Relaxed structures from a DFT study of an interstitial O2 molecule in amorphous In-Ga oxide (In:Ga = 2:1)

They can include metastable forms and reference structures, such as a clean host or a free molecule. Learned potentials proposed many of the starting structures, and made any amorphous part.

A periodic cell (Ga24In48O110, charge -2), relaxed in HSE06:
182
Lattice="13.1928 0 0 0 13.1928 0 0 0 13.1928" pbc="T T T"
O 12.374 8.061 0.142
O 4.615 10.582 0.111
O 3.947 2.784 0.228
O 9.276 3.245 0.16
In 1.114 6.851 0.185
In 8.285 9.245 0.344
In 11.218 12.158 0.255
Ga 0.277 1.699 0.448
In 4.673 7.122 0.394
In 3.078 11.961 0.407
O 6.598 2.608 0.625
In 0.53 9.755 0.703
In 7.994 12.319 0.717
O 9.548 0.514 0.808
Ga 10.877 7.119 0.899
O 6.613 8.027 0.861
O 1.648 0.316 1.04
Ga 10.702 4.207 1.217
O 5.529 5.396 1.249
Ga 5.209 3.657 1.319
In 7.508 6.129 1.266
O 4.521 0.243 1.408
O 12.267 0.653 1.501
O 1.391 2.906 1.469
O 7.182 10.673 1.643
O 9.634 5.79 1.686
In 8.347 2.124 1.806
In 5.319 9.682 1.849
O 1.878 10.909 1.849
O 12.161 10.97 1.837
O 3.871 8.213 1.891
O 12.223 5.084 2.128
In 3.025 1.61 2.167
O 1.055 7.681 2.172
O 9.159 8.944 2.215
O 10.307 2.791 2.387
O 7.335 0.272 2.452
Ga 0.425 3.993 2.586
In 0.461 12.545 2.607
O 11.311 7.665 2.667
O 4.329 3.175 2.891
O 4.378 11.272 2.924
In 10.892 9.793 3.003
Ga 5.585 12.735 2.956
Ga 11.421 1.543 3.181
O 7.438 6.383 3.292
O 7.358 3.124 3.355
O 1.548 5.139 3.47
In 12.954 6.703 3.602
In 2.68 7.705 3.576
O 12.788 2.763 3.67
In 9.584 6.463 3.699
In 7.965 9.836 3.729
Ga 2.72 10.884 3.743
O 6.041 8.908 3.831
O 9.471 11.289 3.756
O 2.136 0.864 3.939
O 4.851 0.855 4.048
O 12.37 0.186 4.145
O 4.219 6.367 4.058
Ga 5.946 7.014 4.121
Ga 5.798 2.48 4.256
O 1.04 11.416 4.275
O 6.612 11.712 4.292
O 9.796 1.36 4.407
In 3.327 4.496 4.449
In 8.359 12.934 4.444
O 9.541 4.56 4.531
O 3.211 9.383 4.678
Ga 8.623 2.946 4.76
O 11.818 9.71 4.833
O 9.119 8.115 4.881
O 11.44 6.421 5.133
O 1.078 7.447 5.074
In 0.616 1.884 5.242
O 5.214 3.91 5.245
Ga 3.408 0.4 5.272
O 7.15 1.586 5.328
In 5.376 10.373 5.351
In 12.482 11.57 5.424
O 3.541 11.763 5.441
O 2.302 3.177 5.69
O 6.449 6.857 5.911
In 10.973 4.513 5.986
O 7.452 9.711 6.065
In 10.864 8.339 6.155
Ga 7.868 7.926 6.333
O 12.108 2.693 6.358
O 9.275 3.004 6.527
O 8.796 12.871 6.541
In 10.385 1.142 6.571
O 4.318 1.2 6.675
O 1.66 0.811 6.766
O 11.863 12.949 6.842
In 5.509 5.111 6.87
Ga 0.903 7.563 6.887
In 2.551 10.557 6.921
In 6.357 0.697 7.021
O 3.675 6.086 7.039
O 4.622 9.716 7.166
O 0.508 11.048 7.206
Ga 2.903 2.323 7.309
O 10.412 10.149 7.301
O 6.369 11.843 7.289
O 9.248 7.557 7.499
In 8.459 11.009 7.45
O 12.416 8.147 7.605
O 2.141 8.664 7.75
O 0.802 5.979 7.839
O 7.187 4.682 7.936
O 4.142 3.66 7.999
O 11.208 4.863 7.98
In 4.134 7.858 8.014
In 0.346 12.998 8.118
O 1.443 3.156 8.416
O 3.435 11.802 8.42
In 12.278 3.146 8.461
In 8.6 3.18 8.505
In 2.494 5.046 8.533
In 12.102 10.141 8.472
Ga 5.169 11.121 8.499
O 10.273 1.847 8.636
O 7.081 1.696 8.662
O 5.965 7.145 8.717
O 8.112 9.719 9.143
In 12.385 6.202 9.17
Ga 9.371 8.225 9.223
O 12.749 1.375 9.348
O 3.387 1.426 9.543
Ga 7.044 5.684 9.482
O 12.129 11.961 9.576
O 3.089 6.947 9.745
In 4.772 3.025 9.85
O 5.077 9.859 9.861
O 8.961 12.305 9.929
O 5.621 12.461 9.873
In 10.771 0.34 9.969
O 1.424 12.837 10.032
Ga 3.357 12.764 10.018
In 1.424 1.896 10.138
O 10.705 7.066 10.094
O 0.194 9.75 10.108
O 8.503 4.446 10.205
O 8.094 7.142 10.207
O 12.541 4.294 10.273
O 10.402 9.594 10.282
In 7.347 0.474 10.391
O 5.629 4.905 10.443
In 6.459 8.454 10.354
O 3.08 4.245 10.591
In 1.894 8.546 10.567
O 0.219 7.177 10.755
Ga 8.917 10.658 10.791
Ga 0.322 11.482 10.887
Ga 4.13 5.959 10.986
O 2.826 10.57 10.963
O 8.916 1.708 11.242
O 6.083 2.157 11.175
In 11.868 8.534 11.355
In 9.415 6.073 11.518
O 5.122 7.418 11.61
In 5.433 11.169 11.562
O 7.37 9.936 11.683
O 3.885 12.963 11.846
O 11.372 0.454 11.945
In 7.654 3.432 11.937
O 1.898 11.084 11.955
O 1.155 2.267 12.084
Ga 12.401 4.34 12.058
O 12.571 10.927 12.415
O 6.745 12.841 12.361
In 2.401 3.897 12.623
O 7.753 5.417 12.573
Ga 10.213 1.744 12.658
O 3.179 5.895 12.724
O 1.816 8.589 12.674
In 5.228 1.12 12.808
O 11.058 5.45 12.768
O 9.707 7.84 12.798
O 9.438 11.089 12.805
O 0.662 4.953 12.965
O 11.871 2.886 13.142
